Relaxed structures from a DFT study of Cl substituting for Al at the coincidence interface of Al3Sc(111) with O-terminated α-quartz SiO2(0001)

They can include metastable forms and reference structures, such as a clean host or a free molecule. Learned potentials proposed many of the starting structures, and made any amorphous part.

A periodic cell (Al59ClO48Sc20Si20), relaxed in r2SCAN with the first 24 atoms held:
148
Lattice="8.6688 5.0049 0 -8.6688 5.0049 0 -0.9895 0.6145 26.0755" pbc="T T T"
Si -1.861 3.516 21.544
Si -6.321 6.066 21.567
Si 2.376 6.011 21.687
Si -1.43 8.113 21.749
O 2.099 2.583 21.96
O -2.145 4.993 22.058
O 1.904 7.372 22.425
O -1.345 9.436 22.685
O -1.459 2.54 22.798
O 2.559 5.065 23.048
O -6.461 5.19 22.994
O -0.917 7.055 22.97
Al 2.22 3.282 23.623
Al -2.137 5.674 23.707
Al 2.312 8.431 23.849
Sc 6.624 5.895 24.072
Al -0.446 3.307 24.202
Sc 0.767 5.935 24.161
Al -0.732 8.459 24.285
Al -3.807 3.241 24.42
Al 3.835 5.717 24.376
Sc -4.898 5.806 24.434
Al -7.719 5.936 24.428
Al -3.647 8.241 24.405
Sc -1.057 3.626 0.394
Al 3.343 6.056 0.429
Sc 1.839 8.512 0.448
Al 0.367 1.093 0.513
Al 1.864 3.619 0.5
Al 0.387 6.067 0.502
Al -1.089 8.599 0.478
Al -3.939 3.576 0.649
Al -5.397 6.048 0.579
Al -2.515 6.098 0.62
Al 6.203 6.051 0.576
Sc 4.702 3.536 0.663
Al -1.028 1.929 2.866
Sc 1.856 1.924 2.89
Al -5.387 4.405 2.909
Al -2.47 4.398 2.906
Al 0.395 4.418 2.869
Al 3.274 4.426 2.912
Al 6.188 4.426 2.938
Al -3.926 6.904 2.947
Sc -1.033 6.941 2.876
Al 1.85 6.913 2.881
Sc 4.733 6.898 2.921
Al 0.415 9.433 2.876
Al -1.02 5.273 5.244
Sc 7.651 5.28 5.241
Al 0.427 7.771 5.233
Al -2.457 2.767 5.264
Al 0.421 2.773 5.253
Al 3.311 2.772 5.28
Sc -3.911 5.244 5.278
Al -6.804 5.269 5.261
Sc 1.865 5.27 5.272
Al 4.757 5.277 5.313
Al -2.475 7.777 5.263
Al 3.308 7.756 5.275
Al 0.407 1.083 7.607
Sc -1.006 3.608 7.631
Al 1.858 3.622 7.641
Al -5.329 6.091 7.619
Al -2.466 6.142 7.562
Al 0.429 6.101 7.613
Al 6.2 6.128 7.647
Al -1.006 8.627 7.56
Sc 1.883 8.586 7.626
Al -3.893 3.572 7.663
Sc 4.754 3.632 7.71
Al 3.318 6.106 7.686
Al -2.475 4.609 9.836
Sc 1.878 1.952 9.888
Sc -1.023 6.994 9.871
Al 0.431 9.473 9.932
Al -5.35 4.446 9.955
Al 6.417 4.638 9.983
Al -3.931 6.894 9.994
Al 0.427 4.446 10.077
Sc 4.744 6.975 10.081
Al 1.817 6.859 10.176
Al 3.288 4.463 10.253
Cl -2.391 3.362 11.962
Sc -0.6 1.673 12.095
Al -6.923 5.334 12.069
Al -2.5 7.592 12.139
Al 5.158 4.923 12.268
Al 2.207 2.983 12.468
Al -0.065 6.651 12.52
Al 2.439 7.887 12.503
Sc -4.276 4.859 12.651
O 0.62 3.151 13.303
O -8.479 5.223 13.261
O -3.351 6.543 13.388
O -4.813 2.986 13.619
O 5.639 6.009 13.595
O -0.489 5.467 13.712
O 1.002 7.782 13.697
O 3.232 3.13 13.906
Si 0.089 4.185 14.45
Si 0.351 9.114 14.441
Si 4.599 6.828 14.514
Si -4.347 7.166 14.529
O -5.03 5.757 15.05
O 3.466 5.793 15.008
O -1.035 8.607 15.082
O -1.02 3.281 15.207
O 1.161 4.659 15.571
O -7.43 4.809 15.601
O -3.483 7.824 15.701
O -3.409 2.548 15.794
Si 2.463 5.36 16.193
Si -6.068 5.391 16.26
Si -2.065 8.293 16.293
Si -2.047 3.134 16.429
O 2.117 6.725 17.012
O -5.464 4.19 17.137
O -2.286 4.589 17.081
O 6.317 4.653 17.093
O 3.148 4.29 17.196
O -6.255 6.717 17.174
O -1.494 7.129 17.257
O -1.484 2.102 17.543
Si 2.78 7.865 17.947
Si 2.785 3.005 18.107
Si -1.694 5.734 18.06
Si 6.987 5.634 18.181
O -0.252 5.294 18.63
O 4.124 7.304 18.634
O -0.254 10.001 18.571
O 1.505 3.37 19.015
O -4.614 7.71 19.066
O 1.713 8.275 19.082
O -2.754 5.898 19.265
O 6.022 5.717 19.485
Si 0.471 4.365 19.747
Si 0.589 9.235 19.713
Si 4.856 6.743 19.953
Si -3.765 6.811 20.125
O -0.632 3.466 20.485
O -0.38 8.244 20.543
O -7.401 5.393 20.588
O -3.179 2.929 20.809
O 1.204 5.373 20.793
O 3.759 5.993 20.877
O -4.818 5.891 20.955
O -2.88 7.75 21.128

A slab (Al59ClO48Sc20Si20, net moment 1.6 μB), relaxed in r2SCAN with the first 24 atoms held:
148
Lattice="8.6688 5.0049 0 -8.6688 5.0049 0 0 0 38.53" pbc="T T F"
Si -1.861 3.516 15.063
Si -6.321 6.066 15.087
Si 2.376 6.011 15.206
Si -1.43 8.113 15.268
O 2.099 2.583 15.479
O -2.145 4.993 15.578
O 1.904 7.372 15.944
O 7.324 4.431 16.205
O -1.459 2.54 16.318
O -6.461 5.19 16.513
O -0.917 7.055 16.489
O 2.559 5.065 16.567
Al 2.22 3.282 17.142
Al -2.137 5.674 17.226
Al 2.312 8.431 17.369
Sc 6.624 5.895 17.591
Al -0.446 3.307 17.721
Sc 0.767 5.935 17.681
Al -0.732 8.459 17.805
Al 0.95 0.931 17.948
Al -3.807 3.241 17.94
Al 5.022 3.236 17.925
Al 3.835 5.717 17.895
Sc -4.898 5.806 17.953
O -3.624 6.889 6.497
O 5.614 6.52 6.591
O 0.319 4.59 6.689
O 1.13 9.072 6.746
O 3.017 3.187 7.557
O 6.411 5.555 7.609
O 1.835 8.016 7.744
Si -4.369 7.159 7.883
O 1.749 2.62 8.001
Si 0.68 3.916 8.087
Si 5.179 6.472 8.149
Si 0.675 9.011 8.296
O 3.819 5.802 8.625
O -4.994 5.879 8.665
O -0.739 8.431 8.75
O -0.549 3.215 8.884
O -3.35 7.869 8.941
O 1.306 5.027 9.097
O -3.138 2.673 9.156
O -7.522 5.139 9.349
Si 2.668 5.578 9.722
Si -2.022 8.302 9.71
Si -6.056 5.65 9.839
Si -1.785 3.174 9.89
O 2.304 6.989 10.437
O -2.106 4.62 10.539
O 6.356 4.72 10.455
O 2.458 1.96 10.775
O -5.457 4.481 10.801
O 3.227 4.532 10.849
O -1.649 7.22 10.863
O -1.45 2.136 11.103
Si 2.853 8.084 11.473
Si 6.971 5.642 11.628
Si -1.724 5.784 11.573
Si 2.835 3.217 11.694
O 8.357 4.976 12.121
O 4.176 7.497 12.188
O -0.291 5.449 12.253
O 1.541 3.552 12.6
O 1.724 8.306 12.619
O 4.067 2.842 12.693
O -2.841 5.86 12.759
O 5.95 5.702 12.911
Si 0.579 9.247 13.227
Si 0.431 4.46 13.298
Si 4.847 6.761 13.435
Si -3.778 6.827 13.635
O -0.648 3.489 14
O -7.425 5.407 14.133
O -0.359 8.246 14.097
O 3.714 5.998 14.336
O -3.177 2.853 14.414
O 1.112 5.4 14.446
O -4.817 5.903 14.5
O -2.872 7.712 14.687
Sc -2.069 4.225 19.991
Al 2.331 6.655 20.022
Sc 0.826 9.114 20.046
Al -0.651 1.692 20.106
Al 0.844 4.216 20.103
Al 6.564 4.191 20.079
Al -0.625 6.666 20.104
Al 2.266 1.638 20.18
Al -4.954 4.17 20.237
Al -3.533 6.697 20.224
Al 5.188 6.651 20.173
Sc 3.683 4.129 20.253
Al -2.068 2.507 22.462
Sc 0.824 2.509 22.487
Al 3.712 2.483 22.543
Al -6.418 4.99 22.504
Al -3.51 4.983 22.501
Al -0.632 5.008 22.455
Al 2.242 5.011 22.504
Al 5.154 5.012 22.533
Al 8.049 5.011 22.473
Sc -2.065 7.526 22.487
Al 0.813 7.506 22.476
Sc 3.694 7.483 22.508
Al 0.816 0.829 24.847
Al -3.531 3.33 24.847
Al -0.62 3.335 24.84
Al -2.07 5.845 24.837
Al -0.619 8.35 24.849
Al 2.257 3.341 24.882
Al 5.153 3.341 24.871
Sc -4.969 5.835 24.877
Sc 0.814 5.846 24.855
Al 3.7 5.84 24.879
Sc 6.601 5.84 24.853
Al 2.257 8.334 24.872
Sc -2.063 4.17 27.131
Al -0.628 1.679 27.217
Al -4.972 4.17 27.221
Al 6.591 4.198 27.238
Al -3.515 6.668 27.206
Al -0.627 6.672 27.227
Al 5.132 6.676 27.219
Sc 0.81 9.184 27.234
Al 2.266 1.663 27.255
Al 0.821 4.2 27.274
Sc 3.697 4.167 27.258
Al 2.256 6.673 27.262
Al -2.074 2.541 29.499
Al -3.46 4.983 29.459
Sc -2.08 7.525 29.543
Al 3.764 2.404 29.61
Sc 0.805 2.508 29.597
Al -0.621 5.017 29.636
Al 8.027 5.059 29.623
Sc 3.69 7.526 29.638
Al -6.418 4.982 29.703
Al 5.084 5.028 29.673
Al 0.76 7.436 29.721
Al 2.238 4.974 29.84
Al 5.124 3.453 31.939
Sc 6.466 6.226 31.939
Al 2.024 8.253 31.914
Al -0.721 8.577 31.914
Al 0.872 0.699 32.004
Al 2.564 2.729 31.969
Sc -4.475 5.046 32.028
Cl -2.86 3.386 33.192

A slab (Al59ClO48Sc20Si20, net moment 1.6 μB), relaxed in r2SCAN with the first 24 atoms held:
148
Lattice="8.6688 5.0049 0 -8.6688 5.0049 0 0 0 38.53" pbc="T T F"
Si -1.861 3.516 15.063
Si -6.321 6.066 15.087
Si 2.376 6.011 15.206
Si -1.43 8.113 15.268
O 2.099 2.583 15.479
O -2.145 4.993 15.578
O 1.904 7.372 15.944
O 7.324 4.431 16.205
O -1.459 2.54 16.318
O -6.461 5.19 16.513
O -0.917 7.055 16.489
O 2.559 5.065 16.567
Al 2.22 3.282 17.142
Al -2.137 5.674 17.226
Al 2.312 8.431 17.369
Sc 6.624 5.895 17.591
Al -0.446 3.307 17.721
Sc 0.767 5.935 17.681
Al -0.732 8.459 17.805
Al 0.95 0.931 17.948
Al -3.807 3.241 17.94
Al 5.022 3.236 17.925
Al 3.835 5.717 17.895
Sc -4.898 5.806 17.953
O -3.623 6.888 6.498
O 5.614 6.521 6.591
O 0.32 4.588 6.687
O 1.131 9.073 6.747
O 3.016 3.185 7.556
O 6.41 5.556 7.609
O 1.835 8.016 7.745
Si -4.37 7.159 7.883
O 1.749 2.62 8.003
Si 0.68 3.916 8.087
Si 5.179 6.473 8.148
Si 0.675 9.011 8.297
O 3.818 5.802 8.624
O -4.994 5.879 8.666
O -0.739 8.432 8.749
O -0.55 3.216 8.883
O -3.35 7.87 8.941
O 1.305 5.028 9.096
O -3.138 2.672 9.157
O -7.522 5.139 9.35
Si 2.667 5.578 9.722
Si -2.022 8.302 9.71
Si -6.056 5.65 9.84
Si -1.785 3.174 9.89
O 2.304 6.989 10.437
O -2.106 4.619 10.54
O 6.356 4.72 10.455
O 2.458 1.959 10.776
O -5.456 4.481 10.8
O 3.227 4.532 10.848
O -1.649 7.219 10.862
O -1.449 2.135 11.102
Si 2.853 8.083 11.473
Si 6.972 5.641 11.628
Si -1.724 5.784 11.573
Si 2.835 3.217 11.694
O 8.357 4.976 12.12
O 4.176 7.496 12.188
O -0.291 5.449 12.254
O 1.541 3.553 12.599
O 1.724 8.306 12.619
O 4.067 2.843 12.694
O -2.842 5.861 12.759
O 5.951 5.702 12.911
Si 0.579 9.247 13.227
Si 0.431 4.461 13.298
Si 4.848 6.761 13.435
Si -3.779 6.827 13.635
O -0.648 3.489 14
O -7.425 5.407 14.133
O -0.358 8.246 14.097
O 3.714 5.997 14.336
O -3.177 2.853 14.414
O 1.112 5.4 14.446
O -4.817 5.903 14.5
O -2.872 7.712 14.687
Sc -2.069 4.224 19.993
Al 2.331 6.654 20.021
Sc 0.826 9.113 20.045
Al -0.651 1.691 20.106
Al 0.845 4.216 20.102
Al 6.564 4.191 20.079
Al -0.624 6.666 20.104
Al 2.266 1.638 20.179
Al -4.954 4.169 20.237
Al -3.532 6.698 20.224
Al 5.188 6.651 20.173
Sc 3.683 4.129 20.253
Al -2.068 2.507 22.463
Sc 0.823 2.509 22.486
Al 3.712 2.481 22.541
Al -6.417 4.989 22.502
Al -3.508 4.982 22.502
Al -0.632 5.007 22.456
Al 2.24 5.012 22.502
Al 5.155 5.011 22.532
Al 8.048 5.011 22.471
Sc -2.065 7.525 22.488
Al 0.815 7.504 22.475
Sc 3.696 7.482 22.508
Al 0.814 0.83 24.844
Al -0.625 3.337 24.845
Al -2.069 5.842 24.843
Al -0.619 8.347 24.847
Al -3.529 3.331 24.851
Al 2.255 3.339 24.877
Al 5.155 3.337 24.872
Sc -4.967 5.834 24.871
Sc 0.814 5.845 24.852
Al 3.701 5.839 24.879
Sc 6.598 5.839 24.851
Al 2.26 8.333 24.869
Al -0.638 1.677 27.214
Al 2.257 1.663 27.226
Al -4.969 4.169 27.226
Sc -2.076 4.171 27.158
Sc 3.692 4.163 27.247
Al 6.592 4.192 27.233
Al -3.515 6.663 27.209
Al -0.627 6.67 27.227
Al 5.133 6.675 27.226
Sc 0.81 9.174 27.22
Al 0.814 4.204 27.266
Al 2.261 6.674 27.258
Al -2.069 2.528 29.533
Al -3.457 4.974 29.534
Al 3.749 2.425 29.569
Sc 0.82 2.502 29.569
Al -6.442 4.957 29.618
Al -0.623 5.018 29.638
Al 5.1 5.026 29.65
Al 8.028 5.051 29.591
Sc -2.081 7.52 29.553
Sc 3.708 7.527 29.641
Al 2.224 5.004 29.806
Al 0.789 7.437 29.762
Al 2.44 3.088 31.887
Al 5.114 3.43 31.894
Sc -4.79 5.611 31.9
Al 2.137 8.364 31.932
Al -0.646 8.573 31.894
Al 0.913 0.747 31.952
Sc 6.532 6.106 31.985
Cl -2.525 2.616 33.714

A slab (Al59ClO48Sc20Si20, net moment 1.6 μB), relaxed in r2SCAN with the first 24 atoms held:
148
Lattice="8.6688 5.0049 0 -8.6688 5.0049 0 0 0 38.53" pbc="T T F"
Si -1.861 3.516 15.063
Si -6.321 6.066 15.087
Si 2.376 6.011 15.206
Si -1.43 8.113 15.268
O 2.099 2.583 15.479
O -2.145 4.993 15.578
O 1.904 7.372 15.944
O 7.324 4.431 16.205
O -1.459 2.54 16.318
O -6.461 5.19 16.513
O -0.917 7.055 16.489
O 2.559 5.065 16.567
Al 2.22 3.282 17.142
Al -2.137 5.674 17.226
Al 2.312 8.431 17.369
Sc 6.624 5.895 17.591
Al -0.446 3.307 17.721
Sc 0.767 5.935 17.681
Al -0.732 8.459 17.805
Al 0.95 0.931 17.948
Al -3.807 3.241 17.94
Al 5.022 3.236 17.925
Al 3.835 5.717 17.895
Sc -4.898 5.806 17.953
O -3.624 6.889 6.498
O 5.613 6.522 6.591
O 0.319 4.589 6.687
O 1.131 9.073 6.747
O 3.016 3.186 7.557
O 6.41 5.556 7.609
O 1.835 8.016 7.745
Si -4.37 7.159 7.884
O 1.749 2.621 8.003
Si 0.679 3.916 8.087
Si 5.178 6.473 8.149
Si 0.675 9.011 8.297
O 3.818 5.802 8.624
O -4.994 5.88 8.665
O -0.739 8.432 8.748
O -0.551 3.215 8.883
O -3.351 7.87 8.942
O 1.305 5.028 9.096
O -3.139 2.672 9.157
O -7.522 5.138 9.35
Si 2.667 5.577 9.722
Si -2.022 8.302 9.71
Si -6.056 5.65 9.839
Si -1.785 3.174 9.89
O 2.304 6.989 10.437
O -2.106 4.619 10.539
O 6.356 4.72 10.455
O 2.458 1.958 10.776
O -5.456 4.48 10.8
O 3.226 4.531 10.847
O -1.649 7.219 10.862
O -1.449 2.135 11.102
Si 2.853 8.083 11.473
Si 6.972 5.641 11.628
Si -1.724 5.784 11.573
Si 2.835 3.216 11.694
O 8.357 4.976 12.12
O 4.175 7.496 12.188
O -0.291 5.449 12.254
O 1.541 3.553 12.599
O 1.724 8.306 12.619
O 4.067 2.843 12.694
O -2.842 5.861 12.759
O 5.951 5.702 12.912
Si 0.579 9.247 13.227
Si 0.431 4.46 13.298
Si 4.848 6.76 13.435
Si -3.779 6.827 13.635
O -0.648 3.489 14
O -7.425 5.407 14.133
O -0.359 8.246 14.097
O 3.714 5.997 14.336
O -3.177 2.854 14.414
O 1.112 5.4 14.446
O -4.817 5.903 14.5
O -2.872 7.712 14.687
Sc -2.069 4.225 19.991
Al 2.331 6.655 20.022
Sc 0.826 9.114 20.046
Al -0.651 1.692 20.106
Al 0.844 4.216 20.103
Al 6.564 4.192 20.079
Al -0.625 6.667 20.104
Al 2.266 1.638 20.18
Al -4.954 4.17 20.237
Al -3.533 6.698 20.224
Al 5.188 6.651 20.173
Sc 3.683 4.129 20.253
Al -2.068 2.507 22.461
Sc 0.824 2.509 22.487
Al 3.712 2.483 22.543
Al -6.418 4.99 22.505
Al -3.51 4.983 22.501
Al -0.632 5.008 22.455
Al 2.242 5.011 22.504
Al 5.154 5.012 22.533
Al 8.049 5.011 22.473
Sc -2.065 7.526 22.487
Al 0.813 7.506 22.476
Sc 3.694 7.483 22.508
Al 0.816 0.829 24.847
Al -3.531 3.331 24.847
Al -0.62 3.335 24.84
Al -2.07 5.845 24.837
Al -0.619 8.35 24.849
Al 2.257 3.341 24.882
Al 5.153 3.341 24.871
Sc -4.969 5.835 24.877
Sc 0.814 5.846 24.855
Al 3.7 5.84 24.879
Sc 6.601 5.841 24.853
Al 2.257 8.335 24.872
Sc -2.063 4.17 27.132
Al -0.627 1.679 27.218
Al -4.972 4.169 27.22
Al 6.591 4.198 27.238
Al -3.515 6.668 27.206
Al -0.627 6.672 27.227
Al 5.132 6.676 27.219
Sc 0.81 9.184 27.235
Al 2.266 1.663 27.255
Al 0.821 4.2 27.274
Sc 3.697 4.167 27.258
Al 2.256 6.673 27.262
Al -2.073 2.541 29.5
Al -3.461 4.983 29.459
Sc -2.08 7.525 29.543
Al 3.764 2.404 29.609
Sc 0.806 2.508 29.597
Al -0.621 5.017 29.637
Al 8.027 5.059 29.623
Sc 3.691 7.526 29.637
Al -6.418 4.981 29.704
Al 5.084 5.028 29.673
Al 0.761 7.437 29.721
Al 2.238 4.975 29.84
Al 5.126 3.454 31.94
Sc 6.467 6.225 31.937
Al 2.024 8.252 31.914
Al -0.721 8.578 31.914
Al 0.871 0.699 32.005
Al 2.567 2.727 31.971
Sc -4.475 5.046 32.027
Cl -2.857 3.387 33.19

A slab (Al60O48Sc20Si20, net moment 1.6 μB), relaxed in r2SCAN with the first 24 atoms held:
148
Lattice="8.6688 5.0049 0 -8.6688 5.0049 0 0 0 38.53" pbc="T T F"
Si -1.861 3.516 15.063
Si -6.321 6.066 15.087
Si 2.376 6.011 15.206
Si -1.43 8.113 15.268
O 2.099 2.583 15.479
O -2.145 4.993 15.578
O 1.904 7.372 15.944
O 7.324 4.431 16.205
O -1.459 2.54 16.318
O -6.461 5.19 16.513
O -0.917 7.055 16.489
O 2.559 5.065 16.567
Al 2.22 3.282 17.142
Al -2.137 5.674 17.226
Al 2.312 8.431 17.369
Sc 6.624 5.895 17.591
Al -0.446 3.307 17.721
Sc 0.767 5.935 17.681
Al -0.732 8.459 17.805
Al 0.95 0.931 17.948
Al -3.807 3.241 17.94
Al 5.022 3.236 17.925
Al 3.835 5.717 17.895
Sc -4.898 5.806 17.953
O -3.626 6.892 6.498
O 5.61 6.521 6.591
O 0.323 4.593 6.688
O 1.131 9.068 6.748
O 3.017 3.188 7.558
O 6.407 5.555 7.608
O 1.833 8.012 7.749
Si -4.37 7.159 7.885
O 1.747 2.621 7.996
Si 0.679 3.917 8.087
Si 5.177 6.472 8.149
Si 0.673 9.009 8.297
O 3.817 5.801 8.625
O -4.996 5.879 8.664
O -0.741 8.431 8.748
O -0.552 3.216 8.88
O -3.353 7.867 8.947
O 1.305 5.024 9.102
O -3.14 2.671 9.158
O -7.525 5.139 9.348
Si 2.667 5.577 9.724
Si -2.023 8.301 9.711
Si -6.058 5.651 9.838
Si -1.786 3.173 9.889
O 2.304 6.989 10.438
O -2.105 4.618 10.54
O 6.356 4.718 10.457
O 2.455 1.961 10.773
O -5.46 4.482 10.801
O 3.228 4.533 10.85
O -1.647 7.218 10.864
O -1.447 2.134 11.101
Si 2.853 8.084 11.474
Si 6.972 5.641 11.628
Si -1.723 5.783 11.574
Si 2.835 3.216 11.694
O 8.357 4.976 12.121
O 4.177 7.499 12.187
O -0.29 5.448 12.254
O 1.542 3.551 12.601
O 1.725 8.306 12.621
O 4.067 2.839 12.692
O -2.84 5.858 12.76
O 5.951 5.704 12.912
Si 0.579 9.246 13.228
Si 0.432 4.46 13.299
Si 4.848 6.762 13.435
Si -3.778 6.825 13.635
O -0.648 3.488 14
O -7.425 5.408 14.133
O -0.358 8.246 14.098
O 3.713 5.998 14.335
O -3.178 2.853 14.415
O 1.112 5.399 14.447
O -4.817 5.902 14.501
O -2.871 7.712 14.686
Sc -2.069 4.223 19.996
Al 2.33 6.654 20.022
Sc 0.826 9.113 20.046
Al -0.65 1.692 20.105
Al 0.844 4.216 20.102
Al 6.563 4.192 20.079
Al -0.626 6.667 20.102
Al 2.266 1.636 20.179
Al -4.955 4.17 20.239
Al -3.532 6.698 20.223
Al 5.188 6.651 20.173
Sc 3.682 4.128 20.253
Al -2.069 2.507 22.466
Sc 0.821 2.508 22.484
Al 3.711 2.48 22.54
Al -6.419 4.99 22.503
Al -3.507 4.983 22.506
Al -0.634 5.007 22.459
Al 2.239 5.01 22.502
Al 5.155 5.009 22.532
Al 8.045 5.012 22.474
Sc -2.064 7.524 22.488
Al 0.813 7.501 22.473
Sc 3.694 7.483 22.511
Al 0.812 0.84 24.848
Sc 0.812 5.846 24.849
Al -0.625 8.346 24.85
Al -3.523 3.337 24.856
Al -0.628 3.339 24.851
Al 2.249 3.338 24.87
Al 5.154 3.336 24.866
Sc -4.97 5.833 24.871
Al -2.073 5.849 24.855
Al 3.7 5.841 24.875
Sc 6.595 5.843 24.854
Al 2.254 8.338 24.865
Al -0.636 1.678 27.219
Al 2.256 1.671 27.232
Al -4.972 4.174 27.229
Sc -2.08 4.175 27.188
Al 0.802 4.185 27.244
Sc 3.694 4.172 27.231
Al 6.593 4.176 27.22
Al -3.521 6.677 27.218
Al -0.63 6.67 27.24
Al 2.245 6.669 27.25
Al 5.143 6.674 27.228
Sc 0.811 9.179 27.22
Sc 0.812 2.468 29.589
Al 3.702 2.513 29.591
Al -2.055 2.559 29.57
Al -6.434 4.949 29.625
Al -3.474 5.007 29.571
Al 5.079 5.024 29.625
Al 8.039 5.013 29.588
Sc -2.117 7.543 29.584
Sc 3.719 7.526 29.603
Al -0.621 5.019 29.67
Al 2.182 5.008 29.724
Al 0.768 7.461 29.722
Al 2.405 3.296 31.937
Sc -4.876 5.785 31.87
Sc 6.579 5.954 31.868
Al -0.599 8.501 31.93
Al 0.892 0.733 32.028
Al 5.088 3.472 32.03
Al 3.597 5.775 31.954
Al 2.138 8.302 31.951

A slab (Al59ClO48Sc20Si20, net moment 1.6 μB), relaxed in r2SCAN with the first 24 atoms held:
148
Lattice="8.6688 5.0049 0 -8.6688 5.0049 0 0 0 38.53" pbc="T T F"
Si -1.861 3.516 15.063
Si -6.321 6.066 15.087
Si 2.376 6.011 15.206
Si -1.43 8.113 15.268
O 2.099 2.583 15.479
O -2.145 4.993 15.578
O 1.904 7.372 15.944
O 7.324 4.431 16.205
O -1.459 2.54 16.318
O -6.461 5.19 16.513
O -0.917 7.055 16.489
O 2.559 5.065 16.567
Al 2.22 3.282 17.142
Al -2.137 5.674 17.226
Al 2.312 8.431 17.369
Sc 6.624 5.895 17.591
Al -0.446 3.307 17.721
Sc 0.767 5.935 17.681
Al -0.732 8.459 17.805
Al 0.95 0.931 17.948
Al -3.807 3.241 17.94
Al 5.022 3.236 17.925
Al 3.835 5.717 17.895
Sc -4.898 5.806 17.953
O -3.619 6.888 6.501
O 5.616 6.52 6.591
O 0.321 4.586 6.685
O 1.128 9.074 6.746
O 3.018 3.185 7.555
O 6.413 5.556 7.609
O 1.832 8.016 7.743
Si -4.369 7.158 7.885
O 1.75 2.62 8.003
Si 0.681 3.916 8.086
Si 5.181 6.473 8.148
Si 0.673 9.011 8.296
O 3.82 5.802 8.624
O -4.995 5.879 8.666
O -0.74 8.431 8.749
O -0.549 3.217 8.883
O -3.351 7.868 8.944
O 1.307 5.029 9.093
O -3.137 2.673 9.155
O -7.523 5.138 9.35
Si 2.668 5.578 9.72
Si -2.022 8.302 9.711
Si -6.056 5.65 9.839
Si -1.784 3.175 9.89
O 2.305 6.989 10.436
O -2.106 4.62 10.539
O 6.356 4.72 10.456
O 2.457 1.958 10.776
O -5.457 4.48 10.8
O 3.226 4.531 10.847
O -1.648 7.22 10.864
O -1.449 2.136 11.102
Si 2.853 8.083 11.473
Si 6.972 5.642 11.628
Si -1.724 5.784 11.574
Si 2.835 3.216 11.694
O 8.357 4.977 12.121
O 4.175 7.497 12.188
O -0.291 5.448 12.254
O 1.542 3.553 12.6
O 1.724 8.306 12.618
O 4.067 2.842 12.693
O -2.841 5.86 12.759
O 5.952 5.703 12.912
Si 0.579 9.246 13.227
Si 0.431 4.46 13.298
Si 4.848 6.761 13.435
Si -3.778 6.827 13.635
O -0.648 3.488 14
O -7.424 5.407 14.133
O -0.359 8.246 14.097
O 3.714 5.997 14.336
O -3.178 2.854 14.414
O 1.112 5.4 14.446
O -4.817 5.903 14.5
O -2.872 7.712 14.687
Sc -2.069 4.223 19.994
Al 2.33 6.654 20.022
Sc 0.826 9.113 20.044
Al -0.651 1.691 20.106
Al 0.844 4.217 20.103
Al 6.564 4.191 20.079
Al -0.625 6.667 20.103
Al 2.266 1.638 20.179
Al -4.954 4.169 20.238
Al -3.532 6.698 20.224
Al 5.188 6.651 20.173
Sc 3.682 4.129 20.253
Al -2.068 2.507 22.465
Sc 0.823 2.51 22.486
Al 3.712 2.481 22.54
Al -6.418 4.99 22.499
Al -3.507 4.981 22.503
Al -0.633 5.007 22.458
Al 2.238 5.014 22.501
Al 5.156 5.011 22.533
Al 8.047 5.012 22.471
Sc -2.066 7.524 22.492
Al 0.813 7.503 22.475
Sc 3.696 7.481 22.509
Al 0.813 0.833 24.84
Al -0.629 3.34 24.846
Al -0.625 8.343 24.849
Al -3.527 3.333 24.856
Al 2.253 3.339 24.879
Al 5.156 3.335 24.876
Sc -4.965 5.833 24.865
Al -2.07 5.844 24.851
Sc 0.812 5.846 24.852
Al 3.701 5.84 24.88
Sc 6.597 5.838 24.854
Al 2.26 8.334 24.866
Al -0.636 1.677 27.211
Al 2.259 1.664 27.217
Al -4.969 4.177 27.225
Sc -2.077 4.174 27.17
Sc 3.694 4.17 27.245
Al 6.594 4.181 27.241
Al -3.512 6.668 27.217
Al -0.628 6.673 27.249
Al 5.138 6.678 27.234
Sc 0.813 9.174 27.2
Al 0.811 4.211 27.266
Al 2.261 6.677 27.258
Al 3.706 2.444 29.531
Al -2.068 2.542 29.562
Sc 0.805 2.497 29.555
Al -6.45 4.952 29.596
Al -3.459 4.993 29.552
Al 5.083 5.013 29.647
Al 8.056 5.029 29.559
Sc -2.105 7.545 29.637
Sc 3.728 7.53 29.644
Al -0.625 5.027 29.653
Al 0.811 7.436 29.735
Al 2.217 5.014 29.793
Al 2.363 3.141 31.854
Sc -4.85 5.726 31.863
Sc 6.618 5.924 31.875
Al 2.183 8.4 31.933
Al -0.533 8.485 31.86
Al 0.886 0.755 31.954
Al 5.059 3.422 31.982
Cl 5.251 5.087 33.74
